Relaxed surfaces of MoO2Br2 (Cc)

Miller indices refer to the conventional cell with roughly a = 15.8 Å, b = 3.9 Å, c = 7.7 Å, beta = 103.9°. A slab's termination, or an adsorbate's site, needn't be the most stable one. Unless it was free, the lattice is the bulk crystal's, which may come from another functional.

A (100) slab (8 Br, 4 Mo and 8 O atoms), relaxed in r2SCAN+rVV10 with the first 4 atoms held:
20
Lattice="3.9211 0 0 0 7.6716 0 0 0 26.9402" pbc="T T F"
Br 2.047 2.278 12.105
Br 1.874 6.113 12.105
Br 0.086 0.382 14.835
Br 3.836 4.218 14.835
Br 2.055 2.275 7.295
Br 1.866 6.111 7.295
O 1.918 0.219 9.701
Mo 1.697 1.945 9.698
O 3.904 2.099 9.7
O 2.004 4.055 9.701
Mo 2.224 5.781 9.698
O 0.017 5.935 9.7
Mo 3.657 0.05 17.242
O 1.943 0.204 17.24
O 0.043 2.159 17.24
Mo 0.264 3.885 17.242
O 1.978 4.04 17.24
O 3.878 5.995 17.24
Br 0.094 0.379 19.645
Br 3.827 4.215 19.645

A (310) slab (16 Br, 8 Mo and 16 O atoms), relaxed in r2SCAN+rVV10 with the first 14 atoms held:
40
Lattice="7.6716 0 0 -1.8959 9.5667 0 0 0 26.9777" pbc="T T F"
Mo 1.946 4.909 11.734
O 0.22 4.773 11.909
O 4.056 4.72 11.976
Mo 5.782 4.583 12.151
Br 6.113 6.698 13.355
Br 6.114 0.489 13.487
O 5.934 3.53 13.503
O 2.099 3.552 13.475
Br 2.278 6.592 13.491
Br 2.278 0.384 13.622
Mo 1.946 2.498 14.826
O 0.22 2.362 15.001
O 4.056 2.309 15.069
Mo 5.782 2.173 15.244
Br 6.098 5.768 7.042
O 2.155 8.48 7.315
Br 2.289 5.286 7.452
Mo 1.963 7.438 8.596
O 0.195 7.321 8.756
O 4.11 7.226 8.872
Mo 5.833 7.051 9.085
Br -1.568 9.267 10.029
Br 6.099 2.92 10.377
O 2.097 5.965 10.396
O 5.969 5.962 10.387
Br 2.291 2.783 10.547
Br 2.293 9.007 10.464
Br 6.11 4.299 16.431
Br 4.236 7.642 16.517
O 2.134 1.122 16.591
O 5.935 1.117 16.582
Br 2.278 4.162 16.599
Br 0.384 7.386 16.943
Mo 2.002 0.033 17.893
O -1.616 9.421 18.107
O 2.14 9.331 18.224
Mo 3.908 9.212 18.383
Br 6.132 1.798 19.525
O 4.098 8.171 19.665
Br 2.267 1.32 19.933

A (100) slab (12 Br, 6 Mo and 12 O atoms), relaxed in r2SCAN+rVV10 with the first 10 atoms held:
30
Lattice="3.9211 0 0 0 7.6716 0 0 0 34.4852" pbc="T T F"
Br 0.086 0.382 14.835
Br 3.836 4.218 14.835
Mo 3.656 0.05 17.243
O 1.943 0.203 17.243
O 0.043 2.16 17.243
Mo 0.265 3.886 17.243
O 1.978 4.038 17.243
O 3.878 5.996 17.243
Br 0.086 0.382 19.65
Br 3.835 4.218 19.65
Br 2.055 2.274 7.359
Br 1.866 6.11 7.359
O 1.918 0.218 9.766
Mo 1.698 1.945 9.763
O 3.905 2.099 9.766
O 2.003 4.054 9.766
Mo 2.223 5.781 9.763
O 0.016 5.935 9.766
Br 2.05 2.277 12.171
Br 1.871 6.113 12.171
Br 1.873 2.322 22.315
Br 2.048 6.158 22.315
O 2.004 0.263 24.72
Mo 2.224 1.989 24.723
O 0.017 2.143 24.72
O 1.917 4.098 24.72
Mo 1.697 5.825 24.723
O 3.904 5.979 24.72
Br 1.866 2.318 27.127
Br 2.055 6.154 27.127
